Relaxed structures: amorphous SiO2/HfO2 with an oxide layer of 75% Mg and 25% Po

Each slab has the added oxide between SiO2 below and HfO2 above. Learned potentials melted, quenched and relaxed it. DFT then relaxed only its middle, for up to 12 steps.

A slab (Hf24Mg6O106Po2Si24), relaxed in r2SCAN:
162
Lattice="10.5 0 0 0 10.5 0 0 0 29" pbc="T T F"
O 6.786 10.088 5.471
O 1.712 0.873 5.599
O 9.535 0.22 5.676
O 4.285 0.281 5.664
O 4.627 8.132 5.73
O 7.779 2.079 6.03
O 3.583 2.873 6.023
O 4.343 5.45 5.978
O 2.183 6.984 6.045
Si 5.308 9.598 6.081
Si 8.001 0.454 6.209
Si 3.167 1.306 6.231
Si 0.483 0.132 6.411
Si 3.774 6.914 6.442
O 9.868 6.897 6.355
O 8.024 4.979 6.622
O 0.832 9.074 6.684
Si 4.42 4.039 6.805
Si 0.841 7.464 6.833
Si 7.532 3.424 6.954
O 5.934 3.531 7.012
Si 8.569 6.41 7.244
O 7.524 7.674 7.486
O 5.565 9.463 7.678
O 7.997 10.326 7.738
O 3.092 1.121 7.837
O 0.487 0.898 7.857
O 3.866 6.94 8.086
Si 7.041 9.083 8.24
O 8.294 2.97 8.305
O 3.903 4.361 8.32
O 1.005 6.893 8.357
Si 1.804 0.98 8.802
O 9.058 6.115 8.755
Si 3.947 5.738 9.193
Si 0.043 6.277 9.473
Mg 8.914 4.101 9.592
O 7.077 8.941 9.797
O 1.647 10.222 9.85
O 0.247 4.743 9.875
O 2.068 2.164 10.025
O 5.35 5.781 10.067
O 2.759 5.819 10.199
Mg 1.929 4.194 10.452
O 10.278 7.295 10.74
O 8.326 4.533 11.284
Si 6.962 8.823 11.389
Po 0.518 9.129 11.529
Si 2.567 1.782 11.591
Si 5.633 6.112 11.625
O 4.048 1.181 11.748
O 6.894 7.17 11.697
O 5.533 9.477 11.785
O 2.288 8.294 11.886
O 2.442 3.344 12.147
O 8.375 9.122 12.055
Mg 8.876 7.059 12.296
O 4.437 6.873 12.362
O 1.476 0.93 12.475
O 6.074 4.839 12.54
Si 4.796 0.071 12.742
Si 7.619 4.338 12.662
O 2.094 5.703 12.715
Si 2.903 7.076 12.776
O 7.714 2.913 13.426
O 10.339 7.999 13.381
Si 2.084 4.253 13.587
O 8.487 5.454 13.606
O 5.999 0.559 13.688
O 3.618 10.088 13.736
O 10.037 1.763 13.864
Si 1.082 1.38 14.047
O 0.481 4.516 13.97
O 2.035 2.631 14.428
O 2.954 7.574 14.376
Si 8.704 2.335 14.589
O 3.305 4.666 14.644
Si 9.649 4.997 14.709
O 1.31 0.196 15.097
O 7.396 8.447 15.429
O 8.155 1.13 15.487
O 9.072 3.673 15.471
Po 9.65 8.313 15.451
Hf 2.905 9.445 15.468
Hf 6.547 10.448 15.479
O 9.775 6.299 15.656
Hf 3.109 6.263 15.959
Mg 2.97 3.261 16.103
O 4.825 9.102 16.061
O 1.28 8.216 16.191
O 5.357 1.305 16.296
O 4.973 6.25 16.607
O 1.795 4.962 16.673
Hf 6.204 7.923 17.136
O 1.667 2.588 17.319
O 4.386 3.304 17.554
O 7.109 9.812 17.602
Si 5.489 2.087 17.679
Mg 6.013 4.841 17.734
O 7.288 6.372 17.729
O 9.434 8.089 17.693
O 2.622 10.073 17.68
O 2.761 7.046 17.807
O 6.869 2.946 17.938
O 9.411 4.567 18.166
Hf 1.044 8.165 18.247
Hf 0.901 4.357 18.322
Hf 1.218 1.097 18.443
O 10.478 10.037 18.721
O 5.029 1.152 18.941
O 4.981 8.303 18.917
O 0.361 6.432 18.987
Hf 8.782 6.394 19.089
Hf 8.465 9.852 19.075
O 10.45 2.497 19.155
Hf 8.494 3.067 19.299
Hf 3.883 10.022 19.34
O 4.999 5.114 19.368
Hf 3.845 6.619 19.431
Mg 3.927 3.431 19.565
O 2.36 4.73 19.732
O 7.883 1.165 19.779
O 7.829 8.167 19.843
O 2.529 1.166 19.857
O 7.703 4.804 19.921
O 2.413 8.433 19.863
O 3.66 3.029 21.484
O 8.911 3.025 21.48
O 3.661 6.527 21.482
O 8.91 6.523 21.481
O 3.66 10.026 21.483
O 8.909 10.023 21.481
O 1.132 3.025 21.679
O 6.383 3.024 21.678
O 1.132 6.526 21.677
O 6.381 6.524 21.676
O 1.132 10.026 21.678
O 6.381 10.024 21.676
Hf 2.244 1.276 21.967
Hf 7.494 1.274 21.963
Hf 2.245 4.777 21.967
Hf 7.495 4.774 21.963
Hf 2.246 8.276 21.966
Hf 7.494 8.275 21.963
Hf 4.909 3.024 23.068
Hf 10.157 3.024 23.067
Hf 4.908 6.524 23.067
Hf 10.157 6.524 23.066
Hf 4.908 10.024 23.067
Hf 10.158 10.023 23.067
O 3.611 1.278 23.441
O 8.86 1.277 23.438
O 3.611 4.781 23.442
O 8.861 4.776 23.439
O 3.611 8.277 23.442
O 8.861 8.275 23.438
O 0.803 1.274 23.491
O 6.053 1.274 23.489
O 0.801 4.774 23.489
O 6.053 4.773 23.488
O 0.803 8.275 23.49
O 6.054 8.274 23.486

A slab (Hf24Mg6O106Po2Si24), relaxed in r2SCAN:
162
Lattice="10.5 0 0 0 10.5 0 0 0 28" pbc="T T F"
O 10.209 9.089 5.163
O 5.078 9.391 5.228
O 7.659 10.104 5.154
O 9.969 1.146 5.251
O 5.818 1.536 5.268
O 4.571 6.675 5.344
O 2.568 8.235 5.364
O 1.618 2.688 5.514
Si 6.171 0 5.729
O 4.926 4.071 5.715
Si 9.177 10.267 5.684
O 2.42 5.132 5.755
Si 4.148 8.184 5.818
O 7.561 3.459 5.903
Si 1.2 8.951 5.878
O 1.77 10.483 5.889
Si 0.911 1.338 6.02
Si 6.017 2.934 6.108
Si 4.015 5.354 6.133
Si 1.333 4.062 6.348
O 10.188 4.301 6.355
Si 8.727 3.839 6.992
O 0.701 8.116 7.182
O 9.097 10.41 7.324
O 6.209 0.022 7.359
O 4.386 8.223 7.44
O 0.667 1.459 7.619
O 5.759 2.565 7.678
O 4.184 5.686 7.741
O 1.819 3.884 7.87
O 8.077 5.046 7.853
O 8.884 2.545 7.966
Si 9.695 1.157 8.21
Si 5.887 1.155 8.469
Si 4.749 7.035 8.501
O 1.737 6.341 8.706
O 6.361 6.863 8.711
Si 0.97 7.788 8.716
Si 7.31 5.605 9.129
Si 1.813 4.818 9.153
O 4.504 0.921 9.341
O 7.12 1.053 9.474
O 10.111 7.943 9.494
O 2.047 8.726 9.546
O 10.051 0.953 9.793
O 3.116 4.301 9.959
O 4.145 7.327 9.981
O 6.569 4.474 10.079
O 0.52 4.698 10.214
O 8.349 6.215 10.188
Si 2.984 8.181 10.812
Si 4.322 0.65 10.924
Mg 7.425 10.381 10.9
Mg 10.297 8.657 11.2
O 3.529 9.733 11.193
O 7.115 8.429 11.341
Si 10.059 1.026 11.421
Si 3.438 3.653 11.384
O 3.516 1.998 11.54
Si 7.909 7.048 11.491
O 1.537 7.342 11.523
O 5.669 0.296 11.749
Si 6.337 4.524 11.689
O 9.184 10.205 11.804
O 9.437 2.434 11.949
O 4.775 4.306 11.93
Po 0.565 5.598 12.011
Mg 5.404 8.868 12.133
O 6.816 6.036 12.247
O 9.364 7.184 12.226
O 0.92 0.792 12.289
O 2.191 4.028 12.363
O 3.789 7.639 12.393
O 7.079 3.587 12.771
Mg 1.865 2.229 13.24
Hf 8.799 3.075 13.684
O 2.343 9.337 13.752
Si 3.461 8.197 13.88
O 8.891 5.154 14.109
O 0.322 3.365 14.164
O 5.008 8.833 14.177
Mg 6.921 5.643 14.29
O 5.099 5.464 14.515
Po 0.584 10.007 14.519
O 0.07 7.996 14.626
O 7.376 7.731 14.749
O 2.083 1.169 14.909
O 8.661 1.534 14.906
O 2.564 4.065 15.249
O 3.022 7.308 15.165
Hf 9.265 6.72 15.365
Si 6.099 8.484 15.397
Si 0.995 3.913 15.523
Hf 3.868 5.404 15.886
O 0.351 5.324 16.082
O 6.547 9.832 16.246
O 7.575 5.739 16.267
Hf 7.914 0.856 16.64
O 5.166 7.808 16.564
O 1.407 9.71 16.557
O 9.348 9.822 16.576
O 6.934 2.607 16.653
O 0.815 2.742 16.671
Hf 2.545 1.192 16.843
Hf 2.905 8.302 17.142
O 3.863 10.134 17.225
O 3.952 2.345 17.341
O 9.509 7.133 17.44
O 2.599 6.291 17.465
O 4.797 4.804 17.562
Hf 5.682 2.939 18.068
Hf 7.821 6.046 18.104
Hf 0.646 6.054 18.122
Hf 0.022 9.878 18.132
O 9.273 1.22 18.214
Hf 5.559 9.381 18.207
Hf 10.334 2.934 18.413
O 9.447 4.69 18.353
O 6.477 0.776 18.577
O 1.372 0.92 18.603
O 1.248 8.103 18.609
O 6.934 7.876 18.731
O 1.443 4.303 18.81
Mg 4.171 6.143 18.849
O 4.037 8.098 18.788
O 6.908 4.412 18.855
O 0.239 2.668 20.366
O 5.489 2.67 20.37
O 0.244 6.171 20.369
O 5.492 6.169 20.369
O 0.242 9.673 20.369
O 5.492 9.671 20.371
O 2.767 2.67 20.568
O 8.018 2.669 20.566
O 2.771 6.168 20.567
O 8.02 6.169 20.564
O 2.77 9.67 20.567
O 8.019 9.67 20.573
Hf 1.657 0.918 20.852
Hf 6.907 0.919 20.855
Hf 1.657 4.419 20.853
Hf 6.906 4.419 20.853
Hf 1.659 7.919 20.853
Hf 6.908 7.919 20.855
Hf 4.242 2.669 21.957
Hf 9.494 2.668 21.953
Hf 4.244 6.168 21.956
Hf 9.493 6.168 21.954
Hf 4.244 9.669 21.956
Hf 9.496 9.668 21.957
O 0.292 0.92 22.326
O 5.54 0.921 22.328
O 0.289 4.419 22.324
O 5.54 4.418 22.326
O 0.291 7.92 22.325
O 5.541 7.917 22.327
O 3.099 0.92 22.379
O 8.35 0.921 22.381
O 3.098 4.42 22.382
O 8.348 4.419 22.377
O 3.1 7.92 22.378
O 8.35 7.916 22.381

A slab (Hf24Mg6O106Po2Si24), relaxed in r2SCAN:
162
Lattice="10.5 0 0 0 10.5 0 0 0 29" pbc="T T F"
O 7.376 3.233 5.246
O 6.539 0.26 5.654
Si 7.037 1.801 6.031
O 9.09 5.178 6.146
O 6.461 5.6 6.2
Si 7.638 4.477 6.287
O 8.537 1.467 6.559
O 10.352 9.984 6.615
O 4.227 7.091 6.66
O 6.605 8.215 6.718
O 0.634 2.072 6.839
O 5.668 2.308 6.771
O 10.481 7.232 6.874
Si 6.073 9.755 6.87
Si 5.798 6.813 7.029
O 4.453 9.65 7.007
Si 9.944 0.983 7.145
O 2.06 8.692 7.141
O 3.15 3.108 7.236
O 0.946 4.693 7.248
Si 10.15 5.696 7.271
Si 0.469 8.68 7.391
Si 3.575 8.362 7.477
Si 1.544 3.213 7.577
O 7.687 3.846 7.785
Si 4.573 2.698 7.897
O 6.627 10.364 8.286
O 5.784 6.479 8.636
O 9.738 0.863 8.746
O 5.279 3.87 8.811
O 9.519 5.755 8.765
O 4.537 1.378 8.853
O 0.088 8.867 8.973
O 3.736 7.984 9.066
O 1.504 2.949 9.165
Si 6.876 3.673 9.169
Si 5.978 0.838 9.418
O 7.005 2.104 9.535
Si 0.002 10.288 9.754
Si 4.983 7.253 9.856
O 1.487 0.424 9.993
O 7.339 4.797 10.242
Si 8.979 5.423 10.245
Si 1.766 1.967 10.454
O 9.672 4.017 10.649
O 6.014 8.163 10.672
O 5.51 0.524 10.92
O 4.384 6.204 11.034
O 9.069 6.692 11.12
O 3.216 2.05 11.166
O 9.827 10.017 11.211
O 8.56 1.677 11.605
O 0.69 2.267 11.646
Mg 5.849 4.898 11.724
Si 9.695 2.884 11.774
Mg 7.653 7.672 11.801
Si 4.667 1.727 11.853
O 5.535 3.04 12.024
Mg 5.481 9.483 12.138
Si 8.723 0.143 12.243
O 7.504 9.601 12.337
Si 3.661 6.747 12.534
O 3.905 8.347 12.558
O 6.959 6.122 12.858
O 2.247 6.155 12.88
O 4.579 0.725 13.116
O 9.297 3.487 13.226
O 4.614 5.934 13.655
O 9.046 0.594 13.808
Po 2.787 10.095 13.987
Po 7.918 2.299 14.22
Si 6.168 5.973 14.248
Mg 2.256 5.362 14.64
O 1.464 8.824 14.868
O 6.402 4.522 14.986
O 4.303 9.394 15.069
O 0.924 3.828 15.267
O 3.611 3.795 15.323
O 6.324 7.176 15.3
O 2.408 0.967 15.432
O 9.013 2.728 15.815
O 9.424 5.502 15.801
O 6.4 1.771 16.04
Si 9.977 4.044 16.014
O 2.286 6.73 16.224
Hf 2.265 2.708 16.309
Hf 5.289 3.484 16.34
Si 1.32 8.123 16.305
Hf 5.498 8.604 16.376
O 10.291 7.782 16.588
O 7.116 9.294 17.353
O 4.042 2.244 17.489
O 1.819 9.058 17.599
O 10.162 4.036 17.667
O 2.18 4.187 17.747
O 4.831 4.814 17.836
Hf 9.767 6.238 17.752
O 4.729 7.41 17.751
O 4.733 10.143 17.841
Hf 6.515 0.818 17.863
O 0.924 1.54 17.994
O 8.595 0.63 18.143
O 7.92 5.491 18.146
Hf 3.016 6.098 18.117
Mg 2.886 0.658 18.345
Mg 6.19 6.165 18.6
O 1.121 6.534 18.632
O 6.5 2.67 18.689
Si 10.029 1.067 18.788
O 9.583 7.844 19.182
Hf 8.027 9.042 19.32
Hf 1.098 3.563 19.382
Hf 8.158 3.942 19.424
Hf 4.439 3.457 19.466
Hf 1.22 8.452 19.472
Hf 4.64 8.847 19.475
O 3.098 7.531 19.649
O 6.498 7.823 19.608
O 2.8 2.364 19.735
O 9.767 2.403 19.682
O 10.252 10.265 19.779
O 6.425 10.424 19.846
O 3.05 4.928 19.912
O 9.928 4.955 19.932
O 2.897 10.02 19.909
O 6.354 4.813 20.017
O 1.189 3.786 21.549
O 4.683 3.787 21.547
O 8.186 3.791 21.542
O 1.184 9.037 21.545
O 4.692 9.039 21.543
O 8.182 9.039 21.546
O 1.185 1.062 21.745
O 4.689 1.062 21.739
O 8.186 1.067 21.73
O 1.188 6.312 21.741
O 4.686 6.314 21.737
O 8.185 6.315 21.738
Hf 2.937 5.197 22.033
Hf 6.435 5.199 22.028
Hf 9.936 5.201 22.028
Hf 2.936 10.45 22.028
Hf 6.438 10.447 22.028
Hf 9.934 10.45 22.029
Hf 1.186 2.535 23.133
Hf 4.688 2.532 23.13
Hf 8.186 2.534 23.125
Hf 1.186 7.784 23.128
Hf 4.688 7.783 23.128
Hf 8.185 7.784 23.129
O 2.936 3.825 23.507
O 6.434 3.824 23.498
O 9.934 3.827 23.5
O 2.936 9.077 23.497
O 6.435 9.076 23.504
O 9.931 9.077 23.501
O 2.938 1.384 23.556
O 6.441 1.383 23.553
O 9.931 1.386 23.556
O 2.938 6.636 23.556
O 6.435 6.633 23.555
O 9.936 6.635 23.554

A slab (Hf24Mg6O106Po2Si24), relaxed in r2SCAN:
162
Lattice="10.5 0 0 0 10.5 0 0 0 29" pbc="T T F"
O 6.931 1.698 5.429
O 6.355 4.455 5.659
O 7.755 9.486 5.653
O 8.863 3.273 5.778
O 6.727 7.056 5.928
O 9.401 7.14 6.016
Si 7.271 3.165 6.073
Si 6.895 0.259 6.231
O 5.298 10.439 6.233
O 0.881 2.665 6.266
O 4.234 6.1 6.343
Si 8.002 7.991 6.315
Si 5.842 5.8 6.474
O 1.516 6.285 6.482
O 3.029 1.208 6.851
Si 10.006 3.238 6.915
O 3.01 3.944 6.873
Si 10.464 6.344 7.022
Si 2.876 5.554 7.067
Si 2.219 2.569 7.185
Si 4.367 0.51 7.436
O 10.113 4.796 7.361
O 7.133 3.147 7.686
O 7.339 0.576 7.79
O 8.03 8.326 7.9
O 6.109 5.636 8.061
O 9.803 2.257 8.234
O 5.075 1.674 8.339
O 10.271 7.116 8.446
O 4.183 9.731 8.399
Si 6.678 1.872 8.556
O 2.779 5.827 8.667
O 1.797 2.549 8.765
Si 8.895 7.682 9.105
O 5.818 8.011 9.194
Si 6.205 6.48 9.426
Si 0.368 2.609 9.527
O 7.827 6.505 9.707
Si 4.804 9.11 9.698
O 7.046 1.913 10.149
Si 3.378 5.35 10.132
O 0.155 4.092 10.245
O 9.256 8.674 10.304
O 4.925 5.959 10.375
O 5.608 10.315 10.397
O 3.698 3.8 10.539
O 0.51 1.466 10.673
O 3.681 8.476 10.667
O 2.099 5.729 11.14
Si 6.199 1.032 11.243
Si 0.494 5.279 11.362
O 9.978 6.556 11.445
Si 9.08 7.943 11.788
O 7.356 8.068 11.821
O 5.105 1.977 11.943
O 2.369 10.276 11.936
Si 1.416 1.124 12.021
Si 3.882 3.087 12.008
Si 3.41 9.051 12.167
O 2.481 2.325 12.293
O 7.13 0.213 12.396
Si 6.541 9.126 12.742
O 4.944 9.394 12.681
O 0.345 4.579 12.835
O 9.612 8.894 12.938
O 0.368 0.939 13.207
O 4.223 4.142 13.186
O 2.893 7.947 13.212
Mg 9.076 0.202 13.329
Mg 3.944 6.264 13.484
O 8.413 6.381 13.736
O 5.836 5.972 14.195
O 6.78 8.536 14.221
Po 9.644 4.765 14.481
Si 7.109 6.937 14.559
O 2.794 0.29 14.835
Po 1.421 9.427 14.8
O 8.099 0.409 15.069
Hf 5.054 4.245 15.277
O 3.501 5.768 15.302
O 0.313 6.145 15.313
O 0.672 3.513 15.427
Mg 1.812 1.861 15.579
O 6.515 2.886 15.639
O 0.16 0.405 15.765
Mg 6.275 0.822 15.927
O 3.414 3.195 15.87
Hf 1.883 5.053 16.088
O 7.348 6.925 16.121
Si 9.131 0.237 16.284
O 1.77 8.856 16.733
O 9.04 9.344 17.156
O 6.108 9.809 17.215
O 8.764 1.361 17.437
O 5.316 4.382 17.383
O 2.071 1.529 17.591
O 8.859 4.017 17.613
O 1.806 6.55 17.589
O 5.373 1.702 17.664
Hf 7.092 3.081 17.823
O 1.848 4.013 17.82
O 5.28 7.226 17.799
Hf 7.128 8.068 17.771
O 9.04 6.933 17.928
Hf 0.215 7.983 17.934
Mg 3.474 7.998 17.92
Hf 3.657 2.915 18.01
Mg 0.084 3.037 18.186
O 3.668 9.726 18.884
Hf 5.522 0.195 19.043
O 0.284 9.67 19.065
Hf 1.995 0.374 19.187
Hf 8.815 5.422 19.216
Hf 5.307 5.737 19.165
Hf 8.945 0.284 19.26
O 6.987 4.414 19.318
Hf 1.885 5.46 19.335
O 3.724 4.383 19.414
O 7.308 9.593 19.385
O 7.249 1.7 19.512
O 0.076 4.512 19.543
O 0.112 1.645 19.63
O 7.116 6.912 19.599
O 3.656 1.673 19.669
O 3.55 6.909 19.676
O 0.404 7.069 19.695
O 1.918 0.559 21.313
O 5.421 0.56 21.312
O 8.916 0.554 21.31
O 1.913 5.808 21.311
O 5.419 5.811 21.308
O 8.922 5.803 21.308
O 1.919 3.085 21.501
O 5.418 3.086 21.499
O 8.918 3.08 21.505
O 1.919 8.335 21.502
O 5.418 8.336 21.5
O 8.92 8.331 21.501
Hf 0.169 1.966 21.793
Hf 3.668 1.969 21.794
Hf 7.167 1.967 21.795
Hf 0.168 7.215 21.794
Hf 3.667 7.22 21.791
Hf 7.167 7.218 21.789
Hf 1.918 4.552 22.892
Hf 5.419 4.553 22.89
Hf 8.919 4.551 22.893
Hf 1.919 9.802 22.894
Hf 5.419 9.803 22.893
Hf 8.918 9.8 22.893
O 0.166 0.592 23.265
O 3.669 0.594 23.264
O 7.169 0.594 23.269
O 0.17 3.401 23.319
O 3.669 3.403 23.319
O 7.165 3.404 23.319
O 0.166 5.842 23.269
O 3.667 5.844 23.261
O 7.168 5.845 23.261
O 0.169 8.651 23.321
O 3.67 8.652 23.32
O 7.167 8.652 23.316

A slab (Hf24Mg6O106Po2Si24), relaxed in r2SCAN:
162
Lattice="10.5 0 0 0 10.5 0 0 0 28" pbc="T T F"
O 0.493 5.216 5.045
O 2.573 7.153 5.233
O 10.473 7.84 5.488
O 10.097 2.412 5.648
Si 1.056 6.641 5.67
O 5.292 7.533 5.752
O 3.752 9.564 5.785
O 7.954 8.522 5.898
Si 0.107 3.94 6.037
O 7.368 5.939 6.112
Si 3.743 7.962 6.085
O 5.491 1.182 6.251
Si 6.806 7.455 6.368
Si 9.496 8.738 6.44
O 10.063 10.273 6.375
O 2.925 1.389 6.524
Si 4.159 0.345 6.677
O 1.523 3.655 6.741
O 8.011 1.134 6.785
Si 9.605 1.288 6.757
O 6.892 3.44 6.905
O 9.396 4.462 6.974
Si 7.82 4.749 7.138
Si 6.64 1.864 7.182
O 1.114 6.364 7.262
Si 2.595 2.684 7.414
O 3.295 7.754 7.649
O 3.906 3.559 7.733
O 6.683 7.696 7.98
O 9.544 8.254 8.001
O 5.128 5.672 8.201
O 4.412 10.347 8.213
O 10.08 1.79 8.251
Si 2.109 6.927 8.394
O 6.284 1.548 8.748
O 7.615 5.301 8.656
O 2.072 2.208 8.851
Si 4.027 4.717 8.854
Si 6.416 6.373 8.864
O 2.713 5.619 9.161
O 1.364 7.992 9.332
Si 5.18 0.585 9.433
Si 0.516 2.337 9.438
Si 10.232 7.918 9.427
O 9.975 6.345 9.697
O 10.472 3.822 9.828
O 4.58 4.037 10.249
O 4.165 1.462 10.326
O 6.383 6.665 10.428
O 6.052 10.245 10.519
Si 10.015 5.104 10.692
O 9.756 8.782 10.659
O 0.22 1.483 10.778
Si 4.614 2.727 11.258
O 8.521 5.148 11.412
O 8.329 0.437 11.681
O 6.216 2.21 11.713
Si 7.301 6.231 11.684
Si 6.683 0.592 11.769
O 0.607 5.26 11.89
Si 9.762 1.185 12.049
O 7.781 7.604 12.377
O 3.745 2.878 12.559
O 6.334 5.381 12.679
Hf 9.521 8.759 12.666
O 0.082 0.09 12.93
O 9.306 2.505 12.879
O 6.21 10.465 13.154
Si 0.691 5.757 13.432
O 0.02 7.233 13.524
Po 7.683 3.442 13.867
Mg 6.727 8.606 13.861
Mg 3.174 4.002 13.961
O 5.106 7.343 14.014
O 2.143 5.681 14.096
O 3.576 10.255 14.127
Si 5.692 5.854 14.164
Mg 1.635 0.315 14.335
O 10.261 4.729 14.338
O 8.65 9.057 14.37
O 4.787 4.673 14.647
Mg 3.338 8.31 14.684
O 1.316 2.467 14.823
Hf 5.138 0.512 14.98
O 6.612 2.123 14.957
O 7.118 5.74 15.054
O 1.449 9.067 15.147
Si 0.058 3.41 15.256
Mg 10.16 8.2 15.411
O 8.957 3.007 15.537
O 6.054 9.394 15.497
O 3.651 1.046 16.526
O 3.349 7.613 16.668
O 0.554 3.82 16.775
O 8.549 7.683 16.805
O 8.557 0.462 16.92
O 3.337 3.954 16.93
O 0.935 0.619 17.049
Po 2.21 5.919 17.048
O 0.635 7.475 16.997
O 6.049 0.689 17.053
Hf 7.36 2.194 17.12
O 6.407 4.043 17.071
Hf 7.218 5.965 17.13
O 6.025 7.523 17.138
Mg 1.896 9.255 17.142
Hf 7.281 9.329 17.19
Hf 2.201 2.249 17.267
O 8.855 5.615 18.288
Hf 9.995 0.487 18.436
O 8.857 2.462 18.442
O 3.514 9.45 18.448
Hf 4.641 0.611 18.507
Hf 4.827 4.042 18.461
Hf 9.876 7.608 18.516
Hf 4.599 7.728 18.487
Hf 10.072 4.037 18.596
O 3.597 5.891 18.602
O 3.543 2.291 18.822
O 8.757 9.292 18.75
O 6.12 2.327 18.926
O 0.889 5.717 18.916
O 0.749 9.26 18.935
O 6.053 9.361 18.913
O 0.886 2.369 18.961
O 6.094 5.747 18.951
O 4.943 0.559 20.604
O 10.193 0.556 20.6
O 4.943 4.063 20.607
O 10.194 4.058 20.596
O 4.942 7.559 20.607
O 10.192 7.557 20.597
O 2.223 0.556 20.804
O 7.473 0.555 20.791
O 2.224 4.054 20.801
O 7.473 4.056 20.792
O 2.223 7.557 20.802
O 7.469 7.553 20.799
Hf 1.11 2.305 21.086
Hf 6.358 2.305 21.082
Hf 1.111 5.806 21.082
Hf 6.356 5.803 21.09
Hf 1.109 9.305 21.085
Hf 6.358 9.306 21.084
Hf 3.697 0.555 22.192
Hf 8.944 0.553 22.182
Hf 3.695 4.055 22.193
Hf 8.946 4.053 22.181
Hf 3.695 7.556 22.194
Hf 8.947 7.552 22.183
O 2.55 2.306 22.618
O 4.993 2.309 22.558
O 7.8 2.303 22.605
O 10.241 2.308 22.556
O 2.55 5.806 22.613
O 4.992 5.806 22.568
O 7.8 5.801 22.611
O 10.242 5.803 22.553
O 2.551 9.306 22.617
O 4.995 9.308 22.563
O 7.801 9.306 22.606
O 10.242 9.302 22.557

A slab (Hf24Mg6O106Po2Si24), relaxed in r2SCAN:
162
Lattice="10.5 0 0 0 10.5 0 0 0 28" pbc="T T F"
O 1.396 0.926 5.066
O 4.021 1.155 5.108
O 2.792 8.955 5.113
O 6.609 2.054 5.261
O 0.823 3.657 5.372
Si 2.76 0.124 5.526
O 9.337 1.757 5.513
O 4.731 3.863 5.636
O 4.261 6.503 5.563
Si 0.438 2.083 5.756
Si 5.057 2.26 5.794
Si 2.963 7.455 5.944
O 1.676 6.366 5.96
O 9.622 5.495 6.173
Si 7.914 2.068 6.267
Si 0.707 5.04 6.31
Si 5.08 5.308 6.361
O 6.716 5.609 6.374
Si 8.201 5.135 6.943
O 8.079 3.522 6.971
O 2.84 0.066 7.145
O 0.707 1.94 7.338
O 5.08 1.998 7.407
O 3.342 8.028 7.421
O 7.493 1.018 7.457
O 5.368 9.921 7.72
O 1.086 4.467 7.822
O 4.499 5.243 7.891
Si 3.788 9.513 7.914
Si 6.01 0.874 8.136
O 8.447 5.785 8.4
Si 0.792 3.009 8.541
O 2.1 2.478 9.258
Si 4.924 4.747 9.422
O 10.035 2.849 9.503
O 6.06 3.579 9.464
Si 8.949 6.873 9.511
O 10.106 8.116 9.498
O 3.342 9.642 9.47
O 9.317 0.237 9.708
O 6.099 0.986 9.734
O 7.803 8.11 9.702
Si 9.044 9.205 10.167
O 3.681 4.143 10.264
O 5.478 5.962 10.366
Si 9.381 1.714 10.463
Si 6.404 2.407 10.574
Si 2.934 2.764 10.586
O 3.757 1.369 10.764
O 7.974 2.34 10.787
O 9.438 6 10.766
Si 3.103 10.382 10.904
Po 5.762 9.022 11.333
O 1.65 0.153 11.555
O 8.595 9.393 11.724
O 1.927 2.842 11.843
O 10.119 1.631 11.894
O 3.836 9.358 11.92
O 5.729 2.585 11.974
Si 5.914 5.819 11.968
O 7.444 5.275 12.108
Si 8.976 5.801 12.324
Si 1.148 1.469 12.398
O 5.904 7.386 12.497
O 6.244 10.329 12.65
O 5.042 4.893 12.903
O 8.843 7.257 13.044
O 9.945 4.939 13.242
Si 8.793 8.859 13.278
O 10.201 9.491 13.694
Hf 5.676 3.188 13.911
O 1.304 1.692 13.967
Mg 0.564 3.554 14.102
O 4.631 1.502 14.414
O 7.767 9.232 14.48
O 7.237 1.889 14.556
Hf 6.103 0.082 14.708
O 3.892 6.423 14.744
O 1.004 7.409 14.723
O 7.112 4.386 14.896
Si 0.602 8.949 14.94
O 1.999 9.723 14.901
Mg 3.085 8.099 14.983
Mg 2.912 0.87 15.129
Mg 10.21 5.983 15.136
O 1.854 4.529 15.164
O 4.737 9.244 15.195
Po 6.593 6.423 15.326
O 4.47 3.974 15.512
Si 3.311 5.155 15.458
O 8.5 6.79 15.729
O 10.008 3.728 15.776
Hf 8.217 2.862 16.019
O 10.396 9.198 16.407
Mg 8.438 8.69 16.552
O 6.219 0.244 16.837
O 8.964 1.259 16.902
O 6.494 8.06 16.887
O 3.206 0.243 17.065
O 3.16 5.405 17.108
O 0.14 5.952 17.063
O 3.084 8.093 17.067
O 6.185 5.572 17.15
Hf 1.092 4.21 17.334
Hf 4.791 9.197 17.337
O 6.778 2.968 17.476
Mg 1.578 9.302 17.535
O 2.791 2.964 17.584
Hf 4.834 3.996 17.678
O 0.03 2.953 18.419
O 8.502 7.986 18.461
Hf 9.97 1.147 18.628
Hf 6.498 1.246 18.575
Hf 3.146 1.359 18.692
Hf 3.018 6.775 18.697
Hf 6.775 6.834 18.695
Hf 10.064 6.764 18.762
O 4.867 7.791 18.871
O 1.268 7.89 18.912
O 1.278 0.264 18.974
O 4.858 2.462 18.957
O 4.831 10.49 19.093
O 8.204 0.332 19.23
O 4.691 5.247 19.201
O 1.397 5.265 19.152
O 8.305 5.519 19.189
O 3.044 1.273 20.821
O 6.534 1.274 20.822
O 10.034 1.273 20.819
O 3.042 6.522 20.82
O 6.536 6.524 20.82
O 10.039 6.524 20.819
O 3.041 3.992 21.01
O 6.543 3.993 21.012
O 10.039 3.993 21.008
O 3.038 9.243 21.019
O 6.533 9.242 21.02
O 10.034 9.244 21.022
Hf 1.29 5.107 21.297
Hf 4.791 5.11 21.297
Hf 8.29 5.108 21.298
Hf 1.286 10.355 21.303
Hf 4.786 10.36 21.308
Hf 8.283 10.356 21.305
Hf 3.038 2.521 22.404
Hf 6.538 2.522 22.405
Hf 10.037 2.52 22.402
Hf 3.037 7.768 22.408
Hf 6.533 7.768 22.409
Hf 10.035 7.767 22.408
O 1.287 1.221 22.775
O 4.787 1.225 22.784
O 8.284 1.222 22.778
O 1.287 3.663 22.821
O 4.789 3.668 22.823
O 8.291 3.666 22.828
O 1.286 6.468 22.774
O 4.787 6.47 22.779
O 8.287 6.47 22.776
O 1.286 8.911 22.831
O 4.784 8.915 22.837
O 8.282 8.912 22.832
